Relaxed point defects in ZnCdSeS (Pca21)

Each is one defect in a periodic cell, named by the atoms that it adds and removes. Nearby atoms may have rearranged, and its site needn't be the most stable one. Unless it was free, the lattice is the bulk crystal's, which may come from another functional.

Zn in place of one Se atom (Cd12S12Se11Zn13, charge +3, atomic moments summing to 0.5 μB), loosely relaxed in r2SCAN:
48
Lattice="-7.06 0 6.6671 0 -8.1442 6.6671 7.06 8.1442 6.6671" pbc="T T T"
Zn -0.909 -1.372 3.464
Se -4.151 0.94 5.747
Se -0.633 -0.947 5.775
Se 2.858 0.911 5.805
S -0.454 -5.182 5.958
S -0.482 2.994 5.981
S 3.037 5.157 5.972
Zn -2.929 -1.033 6.524
Zn 0.561 1.04 6.598
Cd 0.673 -3.049 6.745
Cd 4.142 3.029 6.789
Zn -5.464 -0.702 8.309
Se -3.008 -0.943 9.047
Se 0.647 0.972 9.041
Se 4.151 7.284 9.033
Se 4.185 -0.889 9.093
S -3.077 -5.17 9.212
S -6.518 -2.832 9.161
S 0.512 -2.939 9.264
S -3.055 3.036 9.299
S 4.024 3.017 9.313
S 0.479 5.207 9.278
Zn -4.13 -7.1 9.942
Zn 2.953 1.049 9.932
Zn -0.382 -0.961 10.014
Cd -0.602 3.067 10.046
Cd 2.878 5.163 10.035
Cd 2.93 -2.946 10.136
Cd 6.419 2.966 10.064
Cd -4.166 -3.115 10.194
Zn -3.614 1.087 10.207
Cd -0.904 -4.693 10.271
Se -0.69 -0.92 12.407
Se 2.847 0.921 12.382
S -0.545 2.901 12.58
S 3.049 5.177 12.599
S -3.985 -2.985 12.666
Zn -6.492 -7.177 12.972
Zn 4.047 -1.013 13.228
Cd 0.594 5.009 13.183
Zn -2.951 -1.019 13.332
Zn 0.58 1.002 13.263
Cd 4.15 2.986 13.319
Cd 0.641 -2.968 13.425
Cd -2.884 -5.127 13.461
Se 0.668 0.946 15.729
Zn -0.581 -0.988 16.57
Se -0.701 -0.968 19.064

Se in place of one Zn atom (Cd24S24Se25Zn23, charge +2), relaxed in r2SCAN:
96
Lattice="-7.06 -8.1442 -6.6671 -7.06 8.1442 -6.6671 14.12 0 -6.6671" pbc="T T T"
Se 0.688 0.925 -17.466
Zn -0.622 -1.093 -16.682
Zn -4.106 1.013 -16.7
Zn 3.083 1.01 -16.677
Cd 2.901 -3.01 -16.592
Se -7.731 -0.909 -14.267
Se -0.676 -0.923 -14.255
Se -4.198 0.925 -14.258
Se 2.85 0.919 -14.254
S -4.016 -2.972 -14.051
S 3.044 -2.97 -14.058
S 3.047 5.161 -14.053
S -0.483 2.978 -14.03
Zn -2.981 -1.013 -13.381
Zn 4.085 -1.015 -13.362
Zn -6.479 1.015 -13.38
Zn 0.551 1.011 -13.361
Cd -6.427 -3.005 -13.274
Cd 0.618 -3.01 -13.258
Zn -9.965 -1.107 -13.343
Cd 4.019 -5.141 -13.225
Cd -2.914 3.003 -13.248
Cd 4.147 3.003 -13.241
Cd 0.618 5.151 -13.249
Se 0.68 -7.227 -10.932
Se -9.898 -0.937 -10.917
Se -2.841 -0.914 -10.929
Se 4.21 -0.922 -10.919
Se -6.372 0.914 -10.929
Se 0.682 0.92 -10.92
Se 7.734 0.917 -10.93
Se 4.194 7.223 -10.918
S -3.027 -5.164 -10.719
S 4.011 -5.171 -10.711
S -6.553 -2.973 -10.718
S 0.495 -2.976 -10.723
S 7.556 -2.976 -10.716
S -10.091 2.983 -10.715
S -3.031 2.973 -10.711
S 4.02 2.976 -10.711
S 0.495 5.167 -10.714
S 7.546 5.159 -10.717
Zn -7.591 -1.012 -10.052
Zn 10.015 1.016 -10.065
Zn -0.548 7.125 -10.063
Cd -0.6 -5.138 -9.95
Cd -4.127 -2.994 -9.961
Zn -0.552 -1.017 -10.05
Zn 6.495 -1.007 -10.039
Zn -4.078 1.014 -10.049
Zn 2.972 1.013 -10.041
Cd -4.138 5.125 -9.955
Cd 6.372 -5.041 -9.864
Cd 2.901 -2.988 -9.922
Cd 9.97 -3.003 -9.92
Cd -7.656 2.993 -9.943
Cd -0.614 3.006 -9.929
Cd 6.429 2.985 -9.922
Cd 2.901 5.12 -9.919
Se -4.089 -7.222 -7.622
Se -7.753 -0.915 -7.601
Se -0.674 -0.928 -7.59
Se 6.389 -0.923 -7.59
Se -4.216 0.916 -7.595
Se 2.864 0.924 -7.584
Se 9.903 0.914 -7.606
S -0.464 -5.173 -7.402
S -7.581 -5.115 -7.415
S -4.02 -2.975 -7.405
S 3.056 -2.984 -7.388
S -7.57 2.961 -7.401
S -0.491 2.987 -7.378
S 6.576 2.983 -7.388
S -4.019 5.161 -7.399
Zn 0.563 1.016 -6.758
Se -6.503 -7.108 -6.719
Zn -2.966 -1.004 -6.736
Zn 4.091 -1.018 -6.73
Zn 11.055 -1.012 -6.671
Zn -6.498 1.014 -6.714
Zn 7.599 1.018 -6.714
Cd -2.821 -5.028 -6.555
Cd 0.643 -3.003 -6.617
Cd -6.385 -2.885 -6.56
Cd -2.909 2.988 -6.614
Cd 4.158 3.013 -6.607
Cd -6.388 5.026 -6.56
Se -2.867 -0.923 -4.269
Se 4.213 -0.93 -4.262
Se 0.68 0.913 -4.271
S 0.5 -2.986 -4.062
S -3.058 2.98 -4.058
Zn -0.562 -1.031 -3.501
Zn 2.987 1.017 -3.499
Cd -0.628 3.017 -3.409
Se -0.725 -1.028 -0.971

Se in place of one Cd atom (Cd23S24Se25Zn24, charge +2), relaxed in r2SCAN:
96
Lattice="-7.06 -8.1442 -6.6671 -7.06 8.1442 -6.6671 14.12 0 -6.6671" pbc="T T T"
Se 0.687 0.905 -17.589
Zn -0.587 -1.032 -16.719
Zn -4.108 1.01 -16.711
Zn 2.977 1.011 -16.704
Cd 2.881 -2.997 -16.619
Se -7.743 -0.912 -14.264
Se -0.684 -0.913 -14.266
Se -4.216 0.927 -14.258
Se 2.881 0.918 -14.258
S 3.015 -2.977 -14.075
S -0.464 2.987 -14.085
S 3.021 5.173 -14.075
S -4.02 -2.979 -14.042
Zn -10.024 -1.026 -13.389
Zn -2.981 -1.012 -13.389
Zn -6.513 1.024 -13.392
Zn 0.562 1.008 -13.391
Cd 0.584 -3.01 -13.275
Zn 4.013 -1.039 -13.344
Cd -2.895 3.001 -13.277
Cd 4.135 3.02 -13.25
Cd 4.055 -5.124 -13.238
Cd 0.615 5.142 -13.233
Se 0.669 -7.232 -10.942
S 7.553 -2.956 -10.866
Se -9.917 -0.92 -10.916
Se -2.861 -0.912 -10.918
Se 4.177 -0.92 -10.919
Se -6.393 0.928 -10.921
Se 0.658 0.917 -10.936
Se 7.738 0.954 -10.921
Se 4.191 7.227 -10.927
S -3.038 -5.158 -10.701
S 4.013 -5.159 -10.714
S -6.582 -2.981 -10.743
S 0.486 -2.98 -10.733
S -10.111 2.976 -10.729
S -3.036 2.988 -10.736
S 4.001 2.982 -10.719
S 0.485 5.165 -10.709
S 7.534 5.169 -10.742
Zn -7.615 -1.021 -10.12
Zn -0.561 -1.026 -10.061
Zn 6.455 -0.928 -10.083
Zn -4.088 1.039 -10.079
Zn -0.567 7.127 -10.053
Cd -7.685 -5.138 -10.02
Cd -4.167 -3.001 -10.033
Zn 2.936 1.036 -10.047
Zn 10.032 1.032 -10.046
Cd 6.403 -5.223 -9.93
Cd -0.605 -5.146 -9.948
Cd 2.883 -3.003 -9.911
Cd 10.053 -2.998 -9.926
Cd -7.679 3.016 -9.946
Cd -0.626 3 -9.931
Cd 6.409 3.033 -9.922
Cd -4.138 5.149 -9.944
Cd 2.903 5.145 -9.919
Se -4.206 -7.233 -7.616
Se -0.712 -0.951 -7.597
Se -7.725 -0.932 -7.571
Se 6.403 -0.945 -7.638
Se -4.21 0.949 -7.614
Se 2.838 0.907 -7.594
Se 9.922 0.921 -7.6
S -7.541 -5.147 -7.373
S -0.506 -5.15 -7.395
S 3.039 -2.983 -7.383
S -7.577 2.964 -7.403
S -0.5 2.967 -7.385
S 6.553 2.963 -7.387
S -4.037 5.179 -7.395
S -4.139 -2.96 -7.348
Zn -6.455 -7.178 -6.69
Zn 4.092 -1.021 -6.739
Zn 11.135 -1.018 -6.706
Zn -2.978 -0.927 -6.692
Zn 0.543 1.005 -6.725
Zn 7.616 1.013 -6.731
Zn -6.456 1.077 -6.687
Cd -2.889 -5.219 -6.583
Se -6.433 -3.056 -6.598
Cd 0.629 -3.003 -6.587
Cd -2.912 3.039 -6.602
Cd 4.135 2.993 -6.594
Cd -6.46 5.141 -6.62
Cd 0.613 5.138 -6.645
Se -2.856 -0.904 -4.256
Se 4.21 -0.914 -4.282
Se 0.674 0.918 -4.26
S 0.491 -2.974 -4.048
S -3.047 2.99 -4.048
Zn -0.546 -1.02 -3.386
Zn 2.977 1.015 -3.414
Se -0.695 -0.891 -0.931

One Cd vacancy (Cd23S24Se24Zn24, charge -2), relaxed in r2SCAN:
95
Lattice="-7.06 -8.1442 -6.6671 -7.06 8.1442 -6.6671 14.12 0 -6.6671" pbc="T T T"
Se 0.668 0.919 -17.591
Zn -0.542 -1.013 -16.719
Zn -4.08 1.023 -16.721
Zn 2.964 1.015 -16.722
Cd 2.937 -3.021 -16.585
Se -7.729 -0.933 -14.259
Se -0.674 -0.937 -14.25
Se -4.209 0.911 -14.254
Se 2.866 0.898 -14.256
S -4.024 -2.982 -14.067
S -0.492 2.961 -14.07
S 3.043 5.161 -14.086
S 3.058 -2.99 -14.042
Zn -10.034 -1.008 -13.369
Zn -2.972 -1.024 -13.367
Zn 4.211 -1.029 -13.438
Zn -6.511 1.012 -13.365
Zn 0.572 1.011 -13.394
Cd 4.29 -5.129 -13.288
Cd 0.65 -3.016 -13.26
Cd -2.905 3.003 -13.274
Cd 4.154 2.999 -13.291
Cd 0.626 5.128 -13.303
Cd -6.44 -3.013 -13.235
Se 0.672 -7.222 -10.919
S 7.542 -2.985 -10.855
Se -2.87 -0.955 -10.911
Se -9.904 -0.925 -10.915
Se 4.221 -0.92 -10.934
Se -6.383 0.9 -10.913
Se 0.678 0.913 -10.925
Se 7.738 0.901 -10.926
Se 4.209 7.218 -10.932
S -3.058 -5.159 -10.704
S 4.032 -5.178 -10.724
S -6.575 -2.978 -10.722
S 0.49 -2.985 -10.71
S -10.1 2.974 -10.716
S -3.039 2.963 -10.723
S 4.028 2.966 -10.729
S 0.494 5.162 -10.739
S 7.563 5.157 -10.708
Zn 6.549 -1.11 -10.081
Zn 2.988 0.991 -10.051
Zn -0.558 7.12 -10.051
Cd 6.492 -5.053 -9.987
Cd 2.935 -3.009 -9.958
Cd 9.865 -3.01 -10.004
Zn -0.572 -1.022 -10.04
Zn -4.09 0.994 -10.023
Zn 10.032 1.003 -10.043
Cd -0.641 -5.139 -9.912
Zn -7.62 -1.026 -9.924
Cd -7.691 2.984 -9.922
Cd -0.617 3.002 -9.937
Cd 6.458 2.977 -9.943
Cd -4.155 5.127 -9.924
Cd 2.915 5.131 -9.948
Cd -7.655 -5.124 -9.793
Cd -4.195 -3.011 -9.787
Se -4.203 -7.225 -7.57
Se -0.681 -0.919 -7.58
Se 6.387 -0.919 -7.592
Se -4.196 0.917 -7.574
Se 2.858 0.925 -7.584
Se 9.933 0.943 -7.574
Se -7.631 -1.106 -7.52
S -0.515 -5.179 -7.37
S 3.034 -2.98 -7.394
S -7.534 2.942 -7.374
S -0.488 2.974 -7.393
S 6.568 2.975 -7.386
S -4.011 5.158 -7.378
S -7.45 -5.076 -7.318
S -4.154 -2.97 -7.312
Zn -6.549 0.895 -6.753
Zn -6.55 -7.071 -6.742
Zn -3.018 -1.104 -6.733
Zn 4.095 -1.02 -6.719
Zn 11.149 -1.022 -6.741
Zn 0.554 1.011 -6.698
Zn 7.632 1.011 -6.72
Cd -2.985 -5.041 -6.615
Cd 0.604 -3.016 -6.601
Cd -2.908 2.983 -6.574
Cd 4.151 3.011 -6.577
Cd -6.436 5.112 -6.591
Se -2.853 -0.932 -4.254
Se 4.2 -0.928 -4.254
Se 0.666 0.93 -4.243
S 0.489 -2.986 -4.049
S -3.005 2.961 -4.034
Zn -0.573 -1.016 -3.376
Zn 2.96 1.013 -3.355
Se -0.661 -0.946 -0.913

One Zn vacancy (Cd24S24Se24Zn23, charge -2), relaxed in r2SCAN:
95
Lattice="-7.06 -8.1442 -6.6671 -7.06 8.1442 -6.6671 14.12 0 -6.6671" pbc="T T T"
Se 0.683 0.919 -17.72
Zn -0.489 -0.932 -16.747
Zn -4.068 1.025 -16.749
Zn 2.865 1.007 -16.738
Cd 2.916 -2.994 -16.625
Se -7.731 -0.924 -14.26
Se -0.685 -0.919 -14.256
Se -4.212 0.925 -14.272
Se 2.858 0.932 -14.247
S -4.027 -2.975 -14.064
S 3.028 -2.972 -14.065
S -0.504 2.978 -14.066
S 3.018 5.17 -14.069
Zn -2.975 -1.012 -13.385
Zn 4.088 -1.014 -13.404
Zn -10.079 -0.923 -13.435
Zn -6.514 1.025 -13.39
Zn 0.559 1.02 -13.401
Cd 4.247 -5.122 -13.305
Cd -6.45 -3.007 -13.255
Cd 0.619 -2.998 -13.274
Cd -2.917 3.012 -13.279
Cd 4.16 3.025 -13.286
Cd 0.609 5.136 -13.282
Se 0.673 -7.215 -10.929
Se -9.915 -0.907 -10.943
Se -2.868 -0.921 -10.92
Se 4.202 -0.913 -10.931
Se -6.393 0.929 -10.925
Se 0.667 0.924 -10.927
Se 7.734 0.926 -10.925
Se 4.228 7.232 -10.949
S -3.049 -5.163 -10.728
S 4.036 -5.157 -10.733
S -6.579 -2.985 -10.721
S 0.487 -2.974 -10.721
S 7.546 -2.978 -10.725
S -10.107 2.958 -10.724
S -3.047 2.987 -10.727
S 4.022 2.987 -10.727
S 0.493 5.17 -10.726
S 7.553 5.181 -10.732
Zn -7.64 -1.023 -10.056
Zn 6.509 -1.029 -10.062
Zn 2.968 1.028 -10.058
Cd 6.503 -5.222 -9.984
Cd 2.921 -3.016 -9.951
Cd 9.972 -3.012 -9.962
Zn -0.568 -1.015 -10.045
Zn -4.101 1.025 -10.049
Zn 10.037 1.024 -10.037
Cd 6.454 3.032 -9.954
Cd 2.928 5.173 -9.953
Zn -0.568 7.132 -10.047
Cd -0.638 -5.138 -9.924
Cd -4.171 -3.013 -9.906
Cd -7.702 3.021 -9.928
Cd -0.626 3.01 -9.935
Cd -4.163 5.158 -9.907
Cd -7.669 -5.154 -9.81
Se -4.338 -7.232 -7.565
Se -7.731 -0.898 -7.594
Se -0.685 -0.911 -7.59
Se 6.381 -0.908 -7.598
Se -4.204 0.933 -7.589
Se 2.842 0.923 -7.597
Se 9.92 0.934 -7.584
S -0.514 -5.16 -7.383
S -4.032 -2.982 -7.374
S 3.023 -2.966 -7.396
S -7.534 3.009 -7.382
S -0.501 2.979 -7.392
S 6.56 2.983 -7.399
S -4.026 5.182 -7.374
S -7.502 -5.212 -7.342
Zn 11.235 -1.03 -6.787
Zn -2.991 -1.027 -6.713
Zn 4.085 -1.011 -6.715
Zn -6.511 1.036 -6.721
Zn 0.545 1.023 -6.677
Zn 7.637 1.029 -6.73
Cd -2.988 -5.231 -6.632
Cd -6.499 -3.061 -6.633
Cd 0.598 -3.003 -6.592
Cd -2.922 3.032 -6.581
Cd 4.142 3.004 -6.6
Cd -6.494 5.264 -6.64
Se -2.862 -0.912 -4.268
Se 4.2 -0.914 -4.264
Se 0.671 0.921 -4.25
S 0.486 -2.968 -4.055
S -3.022 2.979 -4.047
Zn -0.58 -1.018 -3.289
Zn 2.97 1.019 -3.279
Se -0.641 -0.798 -0.906
